Relaxed surfaces of OsNi2Te6 (P-31m)

Miller indices refer to the conventional cell with roughly a = 6.6 Å, c = 5.3 Å. A slab's termination, or an adsorbate's site, needn't be the most stable one. Unless it was free, the lattice is the bulk crystal's, which may come from another functional.

A (0001) slab with H added as an adsorbate (1 H, 4 Ni, 2 Os and 12 Te atoms), relaxed in r2SCAN with the first 9 atoms held:
19
Lattice="6.6496 0 0 -3.3248 5.7587 0 0 0 22.2314" pbc="T T F"
Te 4.336 0 5.654
Te 1.157 2.004 5.654
Te -2.168 3.755 5.654
Os 0 0 6.98
Ni 3.325 1.92 7.045
Ni 0 3.839 7.045
Te 2.251 0 8.356
Te -1.125 1.949 8.356
Te 2.199 3.81 8.356
Te 4.481 0 11.336
Te 1.084 1.878 11.336
Te -2.24 3.881 11.336
Ni 3.325 1.92 12.56
Ni 0 3.839 12.56
Os 0 0 13.001
Te 2.455 0 13.987
Te -1.228 2.126 13.987
Te 2.097 3.632 13.987
H 0 0 14.6

A (0001) slab with S added as an adsorbate (4 Ni, 2 Os, 1 S and 12 Te atoms), relaxed in r2SCAN with the first 9 atoms held:
19
Lattice="6.6496 0 0 -3.3248 5.7587 0 0 0 22.2314" pbc="T T F"
Te 4.336 0 5.654
Te 1.157 2.004 5.654
Te -2.168 3.755 5.654
Os 0 0 6.98
Ni 3.325 1.92 7.045
Ni 0 3.839 7.045
Te 2.251 0 8.356
Te -1.125 1.949 8.356
Te 2.199 3.81 8.356
Te -2.336 4.046 11.02
Te 4.269 0.161 11.725
Te 1.051 2.142 11.725
Ni 3.411 2.396 12.754
Ni -0.455 4.003 12.754
Os -3.234 5.602 12.821
Te -1.142 1.978 14.103
Te 2.396 3.875 14.547
Te -1.229 5.621 14.547
S -2.461 4.263 16.208

A (0001) slab with S added as an adsorbate (4 Ni, 2 Os, 1 S and 12 Te atoms), relaxed in r2SCAN with the first 9 atoms held:
19
Lattice="6.6496 0 0 -3.3248 5.7587 0 0 0 22.2314" pbc="T T F"
Te 4.336 0 5.654
Te 1.157 2.004 5.654
Te -2.168 3.755 5.654
Os 0 0 6.98
Ni 3.325 1.92 7.045
Ni 0 3.839 7.045
Te 2.251 0 8.356
Te -1.125 1.949 8.356
Te 2.199 3.81 8.356
Te -2.265 3.923 11.301
Te 4.492 0.022 11.397
Te 1.06 1.879 11.397
Ni 3.359 1.971 12.575
Ni -0.062 3.835 12.575
Os -3.307 5.727 13.054
Te 2.515 0 14.024
Te 2.068 3.581 14.024
Te -1.213 2.1 14.055
S -2.932 5.079 15.335

A (0001) slab with S added as an adsorbate (4 Ni, 2 Os, 1 S and 12 Te atoms), relaxed in r2SCAN with the first 9 atoms held:
19
Lattice="6.6496 0 0 -3.3248 5.7587 0 0 0 22.2314" pbc="T T F"
Te 4.336 0 5.654
Te 1.157 2.004 5.654
Te -2.168 3.755 5.654
Os 0 0 6.98
Ni 3.325 1.92 7.045
Ni 0 3.839 7.045
Te 2.251 0 8.356
Te -1.125 1.949 8.356
Te 2.199 3.81 8.356
Te -2.251 3.899 11.307
Te 4.376 0.106 11.363
Te 1.045 2.022 11.363
Ni 3.252 2.007 12.658
Ni -0.04 3.946 12.658
Os -3.314 5.74 12.78
Te -1.202 2.081 13.984
Te 2.29 0.064 14.081
Te 2.124 3.808 14.081
S -1.525 2.641 16.161

A (0001) slab (4 Ni, 2 Os and 12 Te atoms), relaxed in r2SCAN with the first 9 atoms held:
18
Lattice="6.6496 0 0 -3.3248 5.7587 0 0 0 22.2314" pbc="T T F"
Te 4.336 0 5.654
Te 1.157 2.004 5.654
Te -2.168 3.755 5.654
Os 0 0 6.98
Ni 3.325 1.92 7.045
Ni 0 3.839 7.045
Te 2.251 0 8.356
Te -1.125 1.949 8.356
Te 2.199 3.81 8.356
Te 4.375 0.043 11.374
Te 1.1 1.991 11.374
Te -2.225 3.853 11.37
Os -0.022 0.039 12.747
Ni 3.302 1.96 12.681
Ni -0.024 3.88 12.681
Te 2.291 0.041 14.069
Te -1.182 2.048 14.071
Te 2.143 3.795 14.069

A (0001) slab (4 Ni, 2 Os and 12 Te atoms), relaxed in HSE06+D4 with the first 9 atoms held:
18
Lattice="6.6496 0 0 -3.3248 5.7587 0 0 0 22.2314" pbc="T T F"
Te 4.336 0 5.654
Te 1.157 2.004 5.654
Te -2.168 3.755 5.654
Os 0 0 6.98
Ni 3.325 1.92 7.045
Ni 0 3.839 7.045
Te 2.251 0 8.356
Te -1.125 1.949 8.356
Te 2.199 3.81 8.356
Te 4.403 0 11.058
Te 1.123 1.945 11.058
Te -2.202 3.813 11.058
Ni 3.325 1.92 12.331
Ni 0 3.839 12.331
Os 0 0 12.395
Te 2.322 0 13.701
Te -1.161 2.011 13.701
Te 2.164 3.748 13.701

A (0001) slab with H added as an adsorbate (1 H, 4 Ni, 2 Os and 12 Te atoms), relaxed in HSE06+D4 with the first 9 atoms held:
19
Lattice="6.6496 0 0 -3.3248 5.7587 0 0 0 22.2314" pbc="T T F"
Te 4.336 0 5.654
Te 1.157 2.004 5.654
Te -2.168 3.755 5.654
Os 0 0 6.98
Ni 3.325 1.92 7.045
Ni 0 3.839 7.045
Te 2.251 0 8.356
Te -1.125 1.949 8.356
Te 2.199 3.81 8.356
Te 4.474 0 11.067
Te 1.088 1.884 11.067
Te -2.237 3.874 11.067
Ni 3.325 1.92 12.258
Ni 0 3.839 12.258
Os 0 0 12.687
Te 2.459 0 13.658
Te -1.229 2.129 13.658
Te 2.095 3.629 13.658
H 0 0 14.284

A (0001) slab with S added as an adsorbate (4 Ni, 2 Os, 1 S and 12 Te atoms), relaxed in HSE06+D4 with the first 9 atoms held:
19
Lattice="6.6496 0 0 -3.3248 5.7587 0 0 0 22.2314" pbc="T T F"
Te 4.336 0 5.654
Te 1.157 2.004 5.654
Te -2.168 3.755 5.654
Os 0 0 6.98
Ni 3.325 1.92 7.045
Ni 0 3.839 7.045
Te 2.251 0 8.356
Te -1.125 1.949 8.356
Te 2.199 3.81 8.356
Te 1.085 1.862 10.997
Te -2.238 3.877 10.959
Te 1.17 5.751 10.997
Ni 3.364 1.927 12.177
Ni -0.026 3.809 12.177
Os -3.297 5.711 12.586
Te -1.198 2.075 13.611
Te 2.105 3.568 13.58
Te -0.818 5.72 13.58
S -2.927 5.07 14.852
